Relaxed structures from a DFT study of these cases:
- MoF6 adsorbed on a full inhibitor layer of butanal (bound by butanal → C4H7O* + ½ H2; 5.6 per nm²) on bare TiN(100)
- the reaction MoF6 → MoF6* (between the inhibitors) at a full inhibitor layer of butanal (bound by butanal → C4H7O* + ½ H2; 5.6 per nm²) on bare TiN(100)
- the reaction [C4H7O]* + MoF6 → F* + [C4H7O]MoF5* at a full inhibitor layer of butanal (bound by butanal → C4H7O* + ½ H2; 5.6 per nm²) on bare TiN(100)
- MoF6 adsorbed on a full inhibitor layer of butanal (bound by butanal → C4H7O* + ½ H2; 5.6 per nm²), less one molecule per cell, on bare TiN(100)
- the reaction [C4H7O]* + MoF6 → F* + [C4H7O]MoF5* at a full inhibitor layer of butanal (bound by butanal → C4H7O* + ½ H2; 5.6 per nm²), less one molecule per cell, on bare TiN(100)
- the reaction MoF6 → MoF6* (between the inhibitors) at a full inhibitor layer of butanal (bound by butanal → C4H7O* + ½ H2; 5.6 per nm²), less one molecule per cell, on bare TiN(100)

They can include metastable forms and reference structures, such as a clean host or a free molecule. Learned potentials proposed many of the starting structures, and made any amorphous part.

A slab (C40F6H70MoN80O10Ti80), relaxed in r2SCAN+rVV10 with the first 80 atoms held:
287
Lattice="13.3585 0 0 0 13.3585 0 0 0 30" pbc="T T F"
N 0 0 6
N 6.679 0 6
Ti 4.676 0.668 6
Ti 11.355 0.668 6
N 2.672 1.336 6
N 9.351 1.336 6
Ti 0.668 2.004 6
Ti 7.347 2.004 6
N 5.343 2.672 6
N 12.023 2.672 6
Ti 3.34 3.34 6
Ti 10.019 3.34 6
N 1.336 4.008 6
N 8.015 4.008 6
Ti 6.011 4.676 6
Ti 12.691 4.676 6
N 4.008 5.343 6
N 10.687 5.343 6
Ti 2.004 6.011 6
Ti 8.683 6.011 6
N 0 6.679 6
N 6.679 6.679 6
Ti 4.676 7.347 6
Ti 11.355 7.347 6
N 2.672 8.015 6
N 9.351 8.015 6
Ti 0.668 8.683 6
Ti 7.347 8.683 6
N 5.343 9.351 6
N 12.023 9.351 6
Ti 3.34 10.019 6
Ti 10.019 10.019 6
N 1.336 10.687 6
N 8.015 10.687 6
Ti 6.011 11.355 6
Ti 12.691 11.355 6
N 4.008 12.023 6
N 10.687 12.023 6
Ti 2.004 12.691 6
Ti 8.683 12.691 6
Ti 0 0 8.112
Ti 6.679 0 8.112
N 4.676 0.668 8.112
N 11.355 0.668 8.112
Ti 2.672 1.336 8.112
Ti 9.351 1.336 8.112
N 0.668 2.004 8.112
N 7.347 2.004 8.112
Ti 5.343 2.672 8.112
Ti 12.023 2.672 8.112
N 3.34 3.34 8.112
N 10.019 3.34 8.112
Ti 1.336 4.008 8.112
Ti 8.015 4.008 8.112
N 6.011 4.676 8.112
N 12.691 4.676 8.112
Ti 4.008 5.343 8.112
Ti 10.687 5.343 8.112
N 2.004 6.011 8.112
N 8.683 6.011 8.112
Ti 0 6.679 8.112
Ti 6.679 6.679 8.112
N 4.676 7.347 8.112
N 11.355 7.347 8.112
Ti 2.672 8.015 8.112
Ti 9.351 8.015 8.112
N 0.668 8.683 8.112
N 7.347 8.683 8.112
Ti 5.343 9.351 8.112
Ti 12.023 9.351 8.112
N 3.34 10.019 8.112
N 10.019 10.019 8.112
Ti 1.336 10.687 8.112
Ti 8.015 10.687 8.112
N 6.011 11.355 8.112
N 12.691 11.355 8.112
Ti 4.008 12.023 8.112
Ti 10.687 12.023 8.112
N 2.004 12.691 8.112
N 8.683 12.691 8.112
N 6.677 0.001 10.227
Ti 4.645 0.65 10.215
Ti 11.37 0.654 10.215
N 9.355 1.333 10.24
Ti 0.69 1.974 10.203
Ti 7.347 2.027 10.209
N 5.342 2.668 10.243
N 12.026 2.679 10.23
Ti 3.345 3.349 10.21
Ti 10 3.36 10.204
N 1.33 4.008 10.243
Ti 6.017 4.682 10.234
Ti 12.691 4.725 10.212
Ti 2.002 6.02 10.23
Ti 8.696 6.008 10.232
Ti 4.667 7.333 10.245
Ti 11.363 7.351 10.242
Ti 0.643 8.649 10.238
Ti 7.345 8.701 10.228
Ti 3.363 10.029 10.227
Ti 10.032 10 10.227
N 1.338 10.678 10.248
Ti 6.005 11.338 10.209
Ti 12.691 11.361 10.228
N 10.688 12.015 10.233
Ti 2.005 12.705 10.224
Ti 8.687 12.671 10.215
N 2.676 1.339 10.263
N 8.011 4.013 10.266
N 4.007 5.343 10.282
N 10.689 5.352 10.259
N 0 6.684 10.278
N 6.683 6.683 10.272
N 2.668 8.02 10.275
N 9.351 8.014 10.272
N 5.343 9.342 10.259
N 12.026 9.352 10.272
N 8.021 10.688 10.262
N 4.006 12.023 10.258
N 0.004 13.353 10.254
N 0.65 1.982 12.241
Ti 12.026 2.654 12.189
N 3.337 3.333 12.231
Ti 1.331 10.703 12.218
Ti 10.699 12.042 12.219
Ti 6.679 13.354 12.192
N 4.686 0.657 12.282
N 11.351 0.677 12.331
Ti 9.342 1.329 12.292
N 7.336 1.975 12.283
Ti 5.366 2.672 12.334
N 10.054 3.334 12.25
N 12.676 4.659 12.274
N 2.008 6.01 12.321
N 8.671 5.989 12.265
Ti 6.661 6.659 12.341
N 4.671 7.31 12.328
N 11.344 7.359 12.316
Ti 2.685 8.013 12.348
N 7.327 8.714 12.264
N 3.326 10.047 12.271
N 10.03 10.034 12.309
N 6.018 11.373 12.292
N 12.7 11.371 12.312
N 2.009 12.691 12.319
N 8.689 12.708 12.317
Ti 2.68 1.347 12.401
Ti 1.329 4.007 12.395
Ti 8.02 3.99 12.431
N 6.027 4.676 12.353
Ti 9.363 8.033 12.442
N 0.676 8.696 12.352
Ti 5.371 9.373 12.41
Ti 3.993 5.295 12.464
Ti 10.676 5.33 12.547
Ti 8.021 10.717 12.546
Ti 0.009 0.024 12.597
Ti 13.353 6.661 12.621
Ti 12.034 9.363 12.592
Ti 4.01 12.049 12.583
F 1.246 3.756 14.155
F 2.789 1.648 14.345
O 8.297 3.574 14.319
O 8.992 7.961 14.281
O 5.1 9.267 14.288
O 0.066 0.113 14.381
O 5.186 2.673 14.353
F 3.823 4.891 14.375
O 10.549 5.364 14.355
O 13.295 6.458 14.415
O 12 9.436 14.413
O 7.981 10.807 14.37
O 4.015 12.118 14.396
C 9.196 2.696 14.699
H 8.009 0.951 14.796
C 9.02 1.35 14.842
H 7.742 5.664 14.837
H 3.418 7.093 14.791
C 7.783 7.771 14.779
C 3.891 9.188 14.784
H 10.188 3.113 14.913
C 3.071 8.113 14.937
C 7.174 6.576 14.987
H 10.044 12.834 15.035
H 7.255 8.681 15.061
H 3.494 10.134 15.142
H 11.077 0.886 15.192
H 13.298 4.631 15.331
H 10.246 9.605 15.438
C 10.092 0.491 15.454
C 5.931 2.714 15.48
C 13.24 5.692 15.522
C 10.433 6.028 15.507
H 10.947 6.984 15.518
H 1.014 7.925 15.55
H 6.889 12.091 15.544
H 5.309 5.712 15.6
C 11.326 9.566 15.56
C 7.58 11.241 15.562
C 0.224 0.273 15.702
H 6.503 3.61 15.678
H 5.388 7.453 15.717
C 3.659 12.382 15.661
Mo 3.684 3.067 15.77
H 2.869 13.12 15.767
H 5.251 0.793 15.946
C 5.958 6.539 15.865
C 1.951 8.33 15.915
H 0.461 1.29 16.009
H 1.803 9.411 16.037
H 13.242 11.633 16.068
C 5.764 1.67 16.333
F 2.101 3.864 16.359
C 0.103 12.591 16.531
H 9.215 4.67 16.563
C 9.762 5.607 16.583
H 5.016 11.061 16.562
H 8.611 9.805 16.659
C 7.957 10.67 16.714
C 4.231 11.798 16.724
C 13.106 6.182 16.755
C 11.919 9.626 16.76
H 13.004 9.575 16.799
H 13.018 7.254 16.884
C 9.97 0.4 16.974
F 3.177 1.704 17.016
F 4.399 4.202 17.132
H 0.071 3.356 17.228
H 2.476 6.624 17.152
H 8.98 0.045 17.265
H 11.714 3.815 17.266
C 6.317 6.432 17.346
C 2.343 7.704 17.255
H 10.131 1.381 17.429
H 10.713 13.066 17.376
H 6.968 5.578 17.534
H 7.966 2.921 17.55
H 3.289 8.128 17.604
C 6.27 1.582 17.727
H 6.841 7.329 17.677
H 6.838 0.648 17.809
C 12.668 3.891 17.794
C 9.73 6.436 17.829
H 8.914 7.169 17.773
H 5.415 6.303 17.945
H 10.651 7.023 17.879
C 13.063 5.347 17.991
H 1.588 7.882 18.026
H 10.219 9.292 18.013
H 6.773 11.894 17.982
C 0.208 12.623 18.017
C 11.195 9.782 18.062
C 7.533 11.114 18.071
C 3.817 12.094 18.128
H 3.066 12.886 18.121
H 1.26 1.156 18.24
C 7.108 2.755 18.207
H 6.506 3.662 18.234
H 2.462 10.404 18.333
H 10.982 10.843 18.252
H 1.026 11.964 18.325
H 12.868 1.262 18.413
H 5.394 1.443 18.373
H 6.163 9.465 18.419
H 12.668 12.149 18.432
H 0.69 5.386 18.476
C 0.38 0.642 18.631
H 8.384 11.567 18.597
H 12.375 5.818 18.701
H 4.672 12.494 18.688
H 12.565 3.399 18.762
C 7.003 9.956 18.914
H 4.077 10.094 18.949
C 3.302 10.857 18.865
H 8.591 5.102 19.103
C 9.556 5.614 19.101
H 12.204 8.161 19.103
H 7.779 9.201 19.065
H 7.492 2.566 19.21
H 10.333 4.852 19.19
C 11.996 9.225 19.235
H 12.958 9.738 19.322
H 0.479 0.571 19.715
H 6.672 10.297 19.897
H 2.972 11.112 19.875
H 9.596 6.247 19.99
H 11.462 9.35 20.178

A slab (C36F6H63MoN80O9Ti80), relaxed in r2SCAN+rVV10 with the first 80 atoms held:
275
Lattice="13.3585 0 0 0 13.3585 0 0 0 27.5" pbc="T T F"
N 0 0 6
N 6.679 0 6
Ti 4.676 0.668 6
Ti 11.355 0.668 6
N 2.672 1.336 6
N 9.351 1.336 6
Ti 0.668 2.004 6
Ti 7.347 2.004 6
N 5.343 2.672 6
N 12.023 2.672 6
Ti 3.34 3.34 6
Ti 10.019 3.34 6
N 1.336 4.008 6
N 8.015 4.008 6
Ti 6.011 4.676 6
Ti 12.691 4.676 6
N 4.008 5.343 6
N 10.687 5.343 6
Ti 2.004 6.011 6
Ti 8.683 6.011 6
N 0 6.679 6
N 6.679 6.679 6
Ti 4.676 7.347 6
Ti 11.355 7.347 6
N 2.672 8.015 6
N 9.351 8.015 6
Ti 0.668 8.683 6
Ti 7.347 8.683 6
N 5.343 9.351 6
N 12.023 9.351 6
Ti 3.34 10.019 6
Ti 10.019 10.019 6
N 1.336 10.687 6
N 8.015 10.687 6
Ti 6.011 11.355 6
Ti 12.691 11.355 6
N 4.008 12.023 6
N 10.687 12.023 6
Ti 2.004 12.691 6
Ti 8.683 12.691 6
Ti 0 0 8.112
Ti 6.679 0 8.112
N 4.676 0.668 8.112
N 11.355 0.668 8.112
Ti 2.672 1.336 8.112
Ti 9.351 1.336 8.112
N 0.668 2.004 8.112
N 7.347 2.004 8.112
Ti 5.343 2.672 8.112
Ti 12.023 2.672 8.112
N 3.34 3.34 8.112
N 10.019 3.34 8.112
Ti 1.336 4.008 8.112
Ti 8.015 4.008 8.112
N 6.011 4.676 8.112
N 12.691 4.676 8.112
Ti 4.008 5.343 8.112
Ti 10.687 5.343 8.112
N 2.004 6.011 8.112
N 8.683 6.011 8.112
Ti 0 6.679 8.112
Ti 6.679 6.679 8.112
N 4.676 7.347 8.112
N 11.355 7.347 8.112
Ti 2.672 8.015 8.112
Ti 9.351 8.015 8.112
N 0.668 8.683 8.112
N 7.347 8.683 8.112
Ti 5.343 9.351 8.112
Ti 12.023 9.351 8.112
N 3.34 10.019 8.112
N 10.019 10.019 8.112
Ti 1.336 10.687 8.112
Ti 8.015 10.687 8.112
N 6.011 11.355 8.112
N 12.691 11.355 8.112
Ti 4.008 12.023 8.112
Ti 10.687 12.023 8.112
N 2.004 12.691 8.112
N 8.683 12.691 8.112
Ti 4.673 0.647 10.217
Ti 11.361 0.675 10.228
N 2.674 1.335 10.222
Ti 0.657 1.969 10.206
Ti 7.353 2.025 10.216
N 5.344 2.666 10.244
N 12.021 2.676 10.233
Ti 3.361 3.356 10.195
Ti 10.012 3.352 10.225
N 1.329 4.007 10.236
Ti 6.013 4.674 10.237
Ti 12.66 4.691 10.219
Ti 2.033 6.028 10.228
Ti 8.708 6.003 10.233
N 0.002 6.68 10.242
Ti 4.671 7.344 10.231
Ti 11.341 7.356 10.235
Ti 0.652 8.682 10.231
Ti 7.352 8.707 10.237
Ti 3.367 10.018 10.231
Ti 10.025 9.999 10.226
N 1.338 10.679 10.237
Ti 6.004 11.333 10.219
Ti 12.684 11.361 10.229
N 10.683 12.02 10.241
Ti 2.003 12.679 10.217
Ti 8.678 12.672 10.223
N 6.681 13.356 10.236
N 9.352 1.335 10.256
N 8.013 4.012 10.267
N 4.015 5.345 10.261
N 10.689 5.349 10.267
N 6.689 6.683 10.273
N 2.67 8.023 10.255
N 9.344 8.013 10.274
N 5.348 9.342 10.275
N 12.023 9.352 10.269
N 8.017 10.688 10.269
N 4.009 12.02 10.259
N -0.001 13.351 10.265
Ti 6.672 0.006 12.21
Ti 2.669 1.326 12.199
Ti 12.055 2.669 12.237
N 3.31 3.314 12.248
Ti 1.346 4.007 12.211
Ti 0.019 6.674 12.243
Ti 1.324 10.694 12.217
Ti 10.694 12.038 12.226
N 4.675 0.674 12.321
N 11.343 0.673 12.339
Ti 9.344 1.336 12.323
N 0.682 2.009 12.295
N 7.322 1.98 12.289
Ti 5.322 2.672 12.302
N 10.047 3.338 12.29
N 6.032 4.672 12.333
N 12.717 4.667 12.331
N 8.677 5.989 12.287
Ti 6.674 6.664 12.311
N 4.68 7.314 12.3
N 11.365 7.347 12.324
Ti 2.685 8.002 12.35
N 0.677 8.685 12.338
N 7.325 8.699 12.291
N 3.325 10.039 12.281
N 10.028 10.037 12.309
N 6.004 11.368 12.32
N 12.696 11.372 12.336
N 2.002 12.69 12.305
N 8.686 12.71 12.322
Ti 8.008 3.993 12.442
Ti 3.988 5.328 12.445
N 2.003 6.001 12.355
Ti 13.35 0.015 12.53
Ti 9.362 8.027 12.477
Ti 5.356 9.35 12.47
Ti 4.007 12.039 12.548
Ti 10.695 5.332 12.561
Ti 12.032 9.344 12.568
Ti 8.013 10.71 12.562
O 8.165 3.627 14.343
O 4.044 4.916 14.319
O 9.059 8.012 14.304
O 0.058 0.263 14.378
O 10.693 5.395 14.379
O 5.024 9.192 14.353
O 11.998 9.42 14.39
O 7.94 10.829 14.379
O 3.87 12.125 14.388
H 0.245 6.724 14.519
H 11.968 2.43 14.624
H 7.866 0.998 14.711
H 3.436 7 14.722
H 3.438 2.36 14.795
C 9.037 2.748 14.779
C 4.828 3.947 14.767
H 7.76 5.746 14.818
C 2.984 7.985 14.795
C 3.79 9.09 14.782
C 8.865 1.395 14.868
C 4.481 2.646 14.943
H 1.923 12.513 14.926
H 5.845 4.242 15.03
C 7.942 7.834 14.994
H 9.994 3.177 15.096
H 1.066 8.934 15.103
C 0.258 1.285 15.208
C 12.87 2.399 15.248
C 7.287 6.663 15.16
H 3.363 10.022 15.156
H 10.563 10.64 15.205
H 11.281 7.128 15.302
H 6.393 11.794 15.327
C 2.917 12.295 15.321
H 5.308 0.711 15.366
H 10.85 0.774 15.448
C 11.496 10.112 15.421
H 9.647 12.853 15.438
C 10.817 6.158 15.474
C 0.819 6.83 15.458
C 1.65 8.097 15.5
H 7.557 8.733 15.473
C 7.325 11.246 15.491
H 13.007 4.476 15.609
H 1.447 5.944 15.565
C 9.807 0.549 15.683
H 6.37 2.082 15.731
C 5.335 1.731 15.768
H 5.26 6.207 15.753
H 1.105 1.159 15.885
C 13.06 3.546 16.185
C 6.197 6.555 16.187
H 0.07 6.822 16.25
H 1.871 3.516 16.375
H 1.835 8.33 16.55
H 5.98 7.547 16.596
C 12.065 10.15 16.631
C 3.122 12.177 16.638
C 10.394 5.796 16.688
C 7.78 10.969 16.718
H 9.899 4.836 16.818
H 12.969 9.57 16.804
H 8.682 10.366 16.806
H 12.192 3.606 16.855
H 6.955 4.645 16.908
C 0.979 3.513 17.009
H 4.119 11.932 16.999
H 1.086 12.531 17.129
C 9.557 0.776 17.177
C 4.856 1.725 17.222
H 3.806 1.432 17.284
C 6.621 5.606 17.312
H 8.521 0.542 17.435
H 9.735 1.824 17.431
H 10.622 11.472 17.443
H 11.055 7.601 17.571
C 2.033 12.343 17.647
H 1.025 2.63 17.651
H 4.953 2.722 17.656
H 1.041 4.391 17.653
F 3.245 5.96 17.673
H 6.299 12.091 17.748
H 10.211 0.161 17.797
H 5.437 1.025 17.827
C 11.535 10.962 17.763
H 7.454 6.027 17.878
C 10.597 6.658 17.887
H 5.798 5.423 18.002
F 3.618 8.51 17.968
H 1.609 10.242 18.011
C 7.079 11.357 17.975
H 12.26 11.75 18.005
H 5.709 9.673 18.061
H 9.625 6.915 18.327
H 2.237 13.229 18.263
H 12.466 5.785 18.57
F 1.264 7.456 18.571
C 1.89 11.134 18.572
C 6.468 10.146 18.685
H 7.786 11.852 18.652
H 7.232 9.396 18.906
H 10.449 9.438 18.867
C 11.465 5.99 18.955
C 11.267 10.143 19.026
Mo 3.035 7.143 19.111
H 2.829 10.911 19.081
H 11.026 5.044 19.281
H 12.151 9.568 19.313
H 1.13 11.313 19.335
H 6.001 10.434 19.629
F 4.789 6.863 19.652
H 11.572 6.631 19.831
H 10.999 10.792 19.862
F 2.452 5.739 20.169
F 2.801 8.376 20.473

A slab (C36F6H63MoN80O9Ti80), relaxed in r2SCAN+rVV10 with the first 80 atoms held:
275
Lattice="13.3585 0 0 0 13.3585 0 0 0 27.5" pbc="T T F"
N 0 0 6
N 6.679 0 6
Ti 4.676 0.668 6
Ti 11.355 0.668 6
N 2.672 1.336 6
N 9.351 1.336 6
Ti 0.668 2.004 6
Ti 7.347 2.004 6
N 5.343 2.672 6
N 12.023 2.672 6
Ti 3.34 3.34 6
Ti 10.019 3.34 6
N 1.336 4.008 6
N 8.015 4.008 6
Ti 6.011 4.676 6
Ti 12.691 4.676 6
N 4.008 5.343 6
N 10.687 5.343 6
Ti 2.004 6.011 6
Ti 8.683 6.011 6
N 0 6.679 6
N 6.679 6.679 6
Ti 4.676 7.347 6
Ti 11.355 7.347 6
N 2.672 8.015 6
N 9.351 8.015 6
Ti 0.668 8.683 6
Ti 7.347 8.683 6
N 5.343 9.351 6
N 12.023 9.351 6
Ti 3.34 10.019 6
Ti 10.019 10.019 6
N 1.336 10.687 6
N 8.015 10.687 6
Ti 6.011 11.355 6
Ti 12.691 11.355 6
N 4.008 12.023 6
N 10.687 12.023 6
Ti 2.004 12.691 6
Ti 8.683 12.691 6
Ti 0 0 8.112
Ti 6.679 0 8.112
N 4.676 0.668 8.112
N 11.355 0.668 8.112
Ti 2.672 1.336 8.112
Ti 9.351 1.336 8.112
N 0.668 2.004 8.112
N 7.347 2.004 8.112
Ti 5.343 2.672 8.112
Ti 12.023 2.672 8.112
N 3.34 3.34 8.112
N 10.019 3.34 8.112
Ti 1.336 4.008 8.112
Ti 8.015 4.008 8.112
N 6.011 4.676 8.112
N 12.691 4.676 8.112
Ti 4.008 5.343 8.112
Ti 10.687 5.343 8.112
N 2.004 6.011 8.112
N 8.683 6.011 8.112
Ti 0 6.679 8.112
Ti 6.679 6.679 8.112
N 4.676 7.347 8.112
N 11.355 7.347 8.112
Ti 2.672 8.015 8.112
Ti 9.351 8.015 8.112
N 0.668 8.683 8.112
N 7.347 8.683 8.112
Ti 5.343 9.351 8.112
Ti 12.023 9.351 8.112
N 3.34 10.019 8.112
N 10.019 10.019 8.112
Ti 1.336 10.687 8.112
Ti 8.015 10.687 8.112
N 6.011 11.355 8.112
N 12.691 11.355 8.112
Ti 4.008 12.023 8.112
Ti 10.687 12.023 8.112
N 2.004 12.691 8.112
N 8.683 12.691 8.112
N 6.676 0 10.236
Ti 4.655 0.655 10.224
Ti 11.36 0.685 10.23
N 2.671 1.337 10.245
N 9.351 1.335 10.241
Ti 0.669 1.989 10.206
Ti 7.358 2.028 10.215
N 5.344 2.665 10.249
N 12.025 2.674 10.247
Ti 3.349 3.345 10.211
Ti 10.02 3.356 10.219
N 1.332 4.008 10.241
Ti 6.014 4.673 10.231
Ti 12.669 4.681 10.222
Ti 2.027 6.011 10.23
Ti 8.711 5.998 10.231
N 0.005 6.678 10.244
Ti 4.668 7.348 10.229
Ti 11.347 7.359 10.234
Ti 0.652 8.685 10.236
Ti 7.35 8.71 10.233
Ti 3.363 10.026 10.228
Ti 10.025 9.998 10.227
N 1.336 10.686 10.24
Ti 5.998 11.332 10.219
Ti 12.68 11.35 10.233
N 10.685 12.023 10.238
Ti 2.011 12.691 10.223
Ti 8.679 12.666 10.216
N 8.018 4.012 10.268
N 4.016 5.343 10.263
N 10.693 5.352 10.263
N 6.689 6.684 10.265
N 2.666 8.021 10.253
N 9.344 8.011 10.273
N 5.344 9.343 10.277
N 12.023 9.351 10.27
N 8.015 10.687 10.267
N 4.009 12.024 10.26
N 13.357 13.351 10.261
Ti 6.673 0.005 12.204
N 0.658 1.993 12.233
Ti 1.319 10.699 12.226
Ti 10.689 12.034 12.222
N 4.68 0.677 12.333
N 11.338 0.664 12.345
Ti 2.668 1.316 12.331
Ti 9.35 1.328 12.299
N 7.325 1.984 12.284
Ti 5.343 2.68 12.309
Ti 12.03 2.676 12.34
N 3.341 3.326 12.251
N 10.05 3.341 12.263
Ti 1.352 4.003 12.311
N 6.054 4.674 12.309
N 12.707 4.693 12.29
N 8.68 5.985 12.291
Ti 0.025 6.678 12.256
Ti 6.673 6.67 12.285
N 4.678 7.322 12.298
N 11.36 7.353 12.307
Ti 2.675 8.001 12.323
N 0.673 8.694 12.347
N 7.317 8.701 12.293
N 3.319 10.045 12.266
N 10.023 10.032 12.307
N 6.007 11.362 12.304
N 12.687 11.365 12.35
N 2.005 12.677 12.303
N 8.679 12.707 12.309
Ti 13.345 0.028 12.409
N 2.015 6.005 12.353
Ti 8.029 3.999 12.466
Ti 3.995 5.335 12.462
Ti 9.366 8.022 12.464
Ti 5.334 9.352 12.484
Ti 8.004 10.706 12.544
Ti 10.713 5.351 12.592
Ti 12.019 9.347 12.596
Ti 4.011 12.04 12.58
F 2.306 1.411 14.277
F 12.333 2.671 14.305
O 8.261 3.588 14.344
F 1.347 3.656 14.263
O 4.212 5.003 14.316
O 9.043 7.926 14.297
O 4.873 9.192 14.346
O 10.738 5.358 14.383
H 13.297 7.131 14.437
O 11.891 9.286 14.413
O 7.964 10.81 14.364
O 4.057 12.08 14.39
O 0.114 0.237 14.453
H 7.897 0.96 14.712
C 9.142 2.665 14.692
C 3.616 9.057 14.734
C 8.917 1.322 14.785
C 5.075 4.111 14.792
H 3.464 6.952 14.822
H 3.798 2.454 14.905
H 10.143 3.035 14.909
H 1.169 5.862 14.861
C 7.873 7.821 14.914
C 2.926 7.892 14.895
H 9.821 12.758 14.908
C 4.81 2.807 15.03
H 6.068 4.495 15.018
H 3.102 9.998 14.955
H 10.94 0.753 15.138
H 7.382 8.767 15.128
H 12.12 12.178 15.13
H 7.782 5.726 15.176
C 0.643 6.752 15.2
C 7.277 6.679 15.321
C 13.111 12.589 15.304
C 9.939 0.391 15.371
H 5.792 0.948 15.436
Mo 0.657 2.108 15.42
H 10.607 10.422 15.532
H 6.845 12.077 15.534
C 1.607 7.86 15.629
H 1.115 8.838 15.579
C 11.286 9.566 15.569
C 7.55 11.241 15.554
C 10.516 5.533 15.693
C 3.861 12.405 15.671
C 5.746 1.968 15.843
H 6.749 2.389 15.796
H 3.325 13.34 15.817
H 5.224 6.3 15.887
H 9.918 6.41 15.929
H 13.35 6.428 16.012
H 11.614 3.871 16.323
C 6.13 6.753 16.289
C 0.487 12.231 16.357
F 12.652 1.503 16.542
F 0.496 3.662 16.471
H 5.888 7.805 16.466
H 4.823 10.74 16.496
H 1.46 12.686 16.491
C 10.989 4.701 16.626
F 1.967 1.554 16.663
H 1.84 7.693 16.689
H 12.126 8.024 16.707
C 11.478 8.895 16.711
H 8.612 9.831 16.655
C 7.941 10.683 16.706
C 4.266 11.651 16.701
C 9.796 0.252 16.885
H 8.767 0.025 17.164
C 5.297 1.891 17.304
H 12.243 11.245 17.294
H 10.439 12.812 17.267
H 10.092 1.182 17.367
H 4.269 1.537 17.386
H 6.765 5.017 17.433
C 13.285 11.469 17.503
C 6.489 6.061 17.605
H 0.424 10.502 17.644
H 5.342 2.881 17.763
H 5.944 1.218 17.873
H 10.331 10.256 17.872
H 6.835 12.007 17.937
C 10.91 9.34 18.018
C 7.488 11.136 18.05
C 10.723 4.853 18.084
H 7.34 6.549 18.087
H 9.253 7.937 18.103
C 3.927 11.97 18.12
H 9.949 5.606 18.241
H 5.921 9.65 18.245
H 3.287 12.857 18.152
H 9.38 3.164 18.308
H 5.647 6.076 18.3
H 2.326 10.516 18.297
H 11.083 2.779 18.594
H 11.633 5.216 18.583
H 8.35 11.472 18.64
C 10.311 3.538 18.741
C 10.072 8.289 18.735
H 11.739 9.617 18.683
H 4.831 12.228 18.685
H 12.822 13.234 18.67
H 3.886 9.917 18.839
C 6.769 10.026 18.818
C 3.24 10.795 18.819
C 0.021 12.302 18.784
H 10.684 7.428 18.998
H 7.438 9.183 18.998
H 1.055 12.565 19.013
H 12.973 11.753 19.637
H 9.649 8.692 19.658
H 10.159 3.665 19.814
H 6.402 10.38 19.783
H 2.982 11.044 19.85
